Relaxed structures from a DFT study of interstitial F in amorphous In-Zn oxide (In:Zn = 1:2)

They can include metastable forms and reference structures, such as a clean host or a free molecule. Learned potentials proposed many of the starting structures, and made any amorphous part.

A periodic cell (FIn24O84Zn48, charge -1), relaxed in r2SCAN:
157
Lattice="12.4766 0 0 0 12.4766 0 0 0 12.4766" pbc="T T T"
O 9.561 9.158 0.134
O 8.733 0.637 0.263
O 2.69 9.801 0.296
O 11.245 11.514 0.292
In 6.61 0.029 0.627
O 11.945 6.465 0.632
In 0.78 10.621 0.619
In 7.356 9.212 0.769
O 11.638 2.281 0.882
Zn 10.524 5.179 1.047
O 9.237 6.58 0.965
Zn 9.44 2.377 1.197
O 5.214 9.29 1.244
In 7.407 5.659 1.298
O 4.502 12.234 1.321
O 1.905 3.639 1.365
Zn 10.766 7.998 1.404
O 4.554 3.058 1.579
In 9.653 11.686 1.626
In 3.515 5.008 1.669
O 0.062 8.971 1.719
O 2.853 7.046 1.756
Zn 3.752 10.5 1.832
O 8.024 3.705 1.923
O 5.458 5.836 1.908
Zn 0.861 7.145 1.99
O 7.754 10.93 1.966
In 0.05 3.643 2.281
Zn 6.228 3.025 2.532
O 0.914 11.744 2.505
O 6.714 1.095 2.599
In 5.071 7.719 2.572
O 9.904 1.074 2.708
O 7.224 8.147 2.744
O 10.625 4.377 2.822
Zn 2.935 2.434 2.882
O 0.503 5.597 3.109
Zn 5.161 0.141 3.251
In 11.87 0.479 3.272
O 0.857 2.072 3.404
O 10.692 7.838 3.403
O 10.697 11.018 3.413
Zn 12.064 9.514 3.584
Zn 7.193 10.02 3.641
Zn 8.803 4.092 3.701
O 3.248 4.277 3.724
O 3.257 10.096 3.664
Zn 8.205 1.069 3.784
O 3.515 0.855 3.946
Zn 8.791 7.628 3.883
Zn 2.15 11.785 3.985
O 6.434 4.087 4.156
F 1.043 7.883 4.158
In 11.257 5.986 4.388
O 4.423 7.098 4.449
Zn 1.696 5.117 4.505
Zn 2.85 8.289 4.473
O 5.941 11.185 4.469
Zn 4.851 5.022 4.571
O 9.073 5.815 4.674
O 8.682 2.632 4.983
O 8.413 9.238 4.96
Zn 9.598 10.794 5.026
Zn 0.608 2.468 5.281
Zn 4.448 10.327 5.288
O 8.482 12.377 5.348
O 11.693 0.985 5.371
O 12.374 4.313 5.368
O 0.267 10.116 5.379
Zn 6.798 3.017 5.704
Zn 9.844 1.367 5.838
O 1.915 12.179 5.962
In 3.749 1.002 6.102
O 5.79 1.454 6.065
O 2.314 5.948 6.083
O 2.272 2.565 6.295
O 11.485 7.072 6.346
O 3.346 9.052 6.281
Zn 12.145 11.836 6.342
Zn 8.528 5.341 6.461
Zn 4.309 6.818 6.538
Zn 11.479 8.987 6.496
In 6.676 12.085 6.537
O 4.753 4.876 6.625
Zn 7.679 8.776 6.667
O 10.566 10.682 6.76
O 4.586 11.546 6.832
Zn 2.94 4.254 6.971
In 1.798 10.3 6.976
Zn 11.759 4.139 7.136
O 5.927 7.918 7.216
O 7.385 3.984 7.326
In 1.035 6.937 7.306
O 8.631 7.119 7.409
O 7.762 10.537 7.557
Zn 1.438 1.292 7.714
O 9.97 4.478 7.65
O 9.732 1.116 7.77
O 0.493 8.846 7.926
Zn 9.421 11.601 7.982
Zn 8.849 2.893 8.08
Zn 4.323 8.786 8.148
O 0.085 2.68 8.206
O 3.273 1.054 8.341
Zn 5.719 4.395 8.277
O 3.044 7.301 8.284
O 0.241 12.308 8.339
O 12.401 5.637 8.502
In 10.363 6.439 8.498
Zn 11.38 1.23 8.818
In 7.069 7.151 8.882
O 6.406 12.408 8.854
O 2.723 4.318 8.967
O 2.433 10.479 8.993
In 4.286 11.745 8.956
Zn 0.826 4.091 9.31
O 5.247 9.804 9.44
Zn 3.534 2.558 9.48
O 5.503 5.963 9.532
O 5.399 3.096 9.676
In 7.254 10.56 9.698
Zn 1.229 8.854 9.754
Zn 6.486 1.493 9.882
O 8.357 2.298 9.892
O 8.566 5.827 9.928
O 8.087 8.645 9.922
In 3.323 6.174 10.005
O 9.331 11.451 9.994
Zn 1.143 11.632 10.023
O 10.878 7.417 10.319
O 11.141 1.418 10.709
Zn 9.266 0.813 10.895
In 8.134 4.055 10.902
O 1.595 7.279 10.852
O 0.146 10.056 10.877
O 4.122 11.781 10.998
O 0.353 4.378 11.147
In 10.602 10.223 11.127
Zn 12.359 6.424 11.222
O 4.241 7.765 11.32
O 3.124 2.215 11.381
In 9.029 7.366 11.382
Zn 11.395 3.174 11.53
Zn 5.587 6.37 11.551
In 4.625 9.849 11.551
O 6.231 1.561 11.802
O 6.703 10.689 11.806
Zn 1.984 3.679 11.935
O 3.628 4.992 11.855
O 1.355 12.377 11.859
In 4.982 3.196 11.959
O 6.555 4.664 12.045
O 9.745 3.889 12.201
Zn 3.272 0.437 12.252
Zn 12.182 0.768 12.296
O 7.064 7.368 12.3
Zn 2.647 7.843 12.472

A periodic cell (FIn24O84Zn48, charge -1), relaxed in HSE06:
157
Lattice="12.4766 0 0 0 12.4766 0 0 0 12.4766" pbc="T T T"
O 9.555 9.15 0.108
O 8.729 0.64 0.271
O 2.682 9.802 0.296
O 11.235 11.517 0.317
In 6.61 0.027 0.63
O 11.943 6.462 0.635
In 0.78 10.624 0.629
In 7.347 9.209 0.761
O 11.649 2.3 0.878
O 9.221 6.577 0.938
Zn 10.51 5.186 1.049
Zn 9.45 2.387 1.202
O 5.211 9.263 1.239
In 7.407 5.651 1.269
O 4.517 12.221 1.323
O 1.903 3.66 1.376
Zn 10.768 7.994 1.391
O 4.558 3.076 1.571
In 9.645 11.706 1.642
In 3.524 5.011 1.665
O 2.845 7.027 1.735
O 0.057 8.979 1.706
Zn 3.763 10.484 1.822
O 8.028 3.724 1.926
O 5.469 5.837 1.888
O 7.764 10.921 1.948
Zn 0.857 7.139 1.99
In 0.052 3.642 2.29
Zn 6.234 3.028 2.528
O 0.894 11.737 2.523
O 6.719 1.094 2.595
In 5.099 7.703 2.568
O 9.917 1.075 2.712
O 7.227 8.157 2.737
O 10.633 4.371 2.811
Zn 2.939 2.451 2.892
O 0.487 5.597 3.118
Zn 5.165 0.139 3.25
In 11.865 0.471 3.292
O 0.841 2.067 3.4
O 10.692 7.831 3.39
O 10.682 11.026 3.419
Zn 12.061 9.528 3.57
Zn 7.199 10.022 3.634
Zn 8.815 4.09 3.705
O 3.247 4.292 3.716
O 3.273 10.118 3.665
Zn 8.205 1.071 3.789
Zn 8.797 7.632 3.884
O 3.522 0.864 3.953
Zn 2.158 11.796 3.985
F 1.07 7.902 4.127
O 6.422 4.076 4.16
In 11.257 5.989 4.384
O 4.433 7.109 4.434
Zn 1.692 5.125 4.5
Zn 2.869 8.311 4.465
O 5.952 11.186 4.473
Zn 4.847 5.018 4.579
O 9.085 5.813 4.676
O 8.685 2.626 4.984
O 8.407 9.235 4.964
Zn 9.591 10.792 5.042
Zn 0.61 2.464 5.278
Zn 4.45 10.344 5.29
O 11.694 0.972 5.375
O 12.364 4.301 5.359
O 0.269 10.12 5.389
O 8.475 12.377 5.356
Zn 6.797 3.011 5.705
Zn 9.841 1.354 5.845
O 1.932 12.166 5.973
In 3.752 0.997 6.108
O 5.786 1.445 6.075
O 2.304 5.942 6.084
O 2.282 2.554 6.289
O 11.509 7.067 6.319
O 3.355 9.057 6.28
Zn 12.142 11.827 6.359
Zn 8.539 5.344 6.467
Zn 4.306 6.817 6.542
Zn 11.495 8.983 6.5
In 6.671 12.085 6.54
O 4.748 4.879 6.625
Zn 7.689 8.782 6.681
O 10.561 10.672 6.77
O 4.594 11.552 6.838
Zn 2.937 4.253 6.974
In 1.809 10.288 6.97
Zn 11.758 4.148 7.131
O 5.937 7.914 7.228
O 7.384 3.985 7.322
In 1.033 6.929 7.298
O 8.643 7.115 7.427
O 7.754 10.552 7.564
Zn 1.446 1.284 7.711
O 9.97 4.476 7.665
O 9.733 1.122 7.779
O 0.511 8.832 7.915
Zn 9.419 11.6 7.992
Zn 8.838 2.894 8.088
O 0.097 2.686 8.194
Zn 4.331 8.782 8.151
O 3.278 1.053 8.347
Zn 5.72 4.397 8.28
O 3.054 7.29 8.273
O 0.238 12.316 8.342
O 12.397 5.637 8.481
In 10.353 6.412 8.518
Zn 11.39 1.247 8.818
In 7.07 7.149 8.882
O 6.395 12.402 8.87
O 2.726 4.323 8.97
O 2.424 10.482 8.978
In 4.281 11.744 8.954
Zn 0.827 4.102 9.3
O 5.241 9.816 9.44
Zn 3.536 2.56 9.491
O 5.507 5.971 9.529
O 5.395 3.098 9.68
In 7.24 10.559 9.7
Zn 1.203 8.855 9.755
Zn 6.48 1.496 9.892
O 8.346 2.312 9.905
O 8.548 5.827 9.934
O 8.064 8.645 9.916
In 3.328 6.18 9.996
O 9.319 11.449 10.007
Zn 1.137 11.62 10.025
O 10.865 7.361 10.319
O 11.14 1.418 10.711
O 1.598 7.275 10.839
Zn 9.265 0.824 10.9
In 8.143 4.064 10.907
O 0.114 10.06 10.874
O 4.095 11.758 10.986
O 0.364 4.365 11.138
Zn 12.367 6.413 11.23
In 10.589 10.266 11.158
O 4.242 7.776 11.299
O 3.129 2.221 11.392
In 9.02 7.375 11.369
Zn 11.398 3.176 11.535
Zn 5.582 6.368 11.547
In 4.623 9.848 11.544
O 6.202 1.543 11.81
O 3.645 5 11.847
O 6.689 10.684 11.808
Zn 1.996 3.693 11.948
O 1.343 12.365 11.873
In 4.985 3.196 11.958
O 6.561 4.651 12.036
Zn 3.274 0.431 12.24
O 9.744 3.889 12.194
Zn 12.172 0.767 12.304
O 7.062 7.371 12.293
Zn 2.662 7.844 12.461
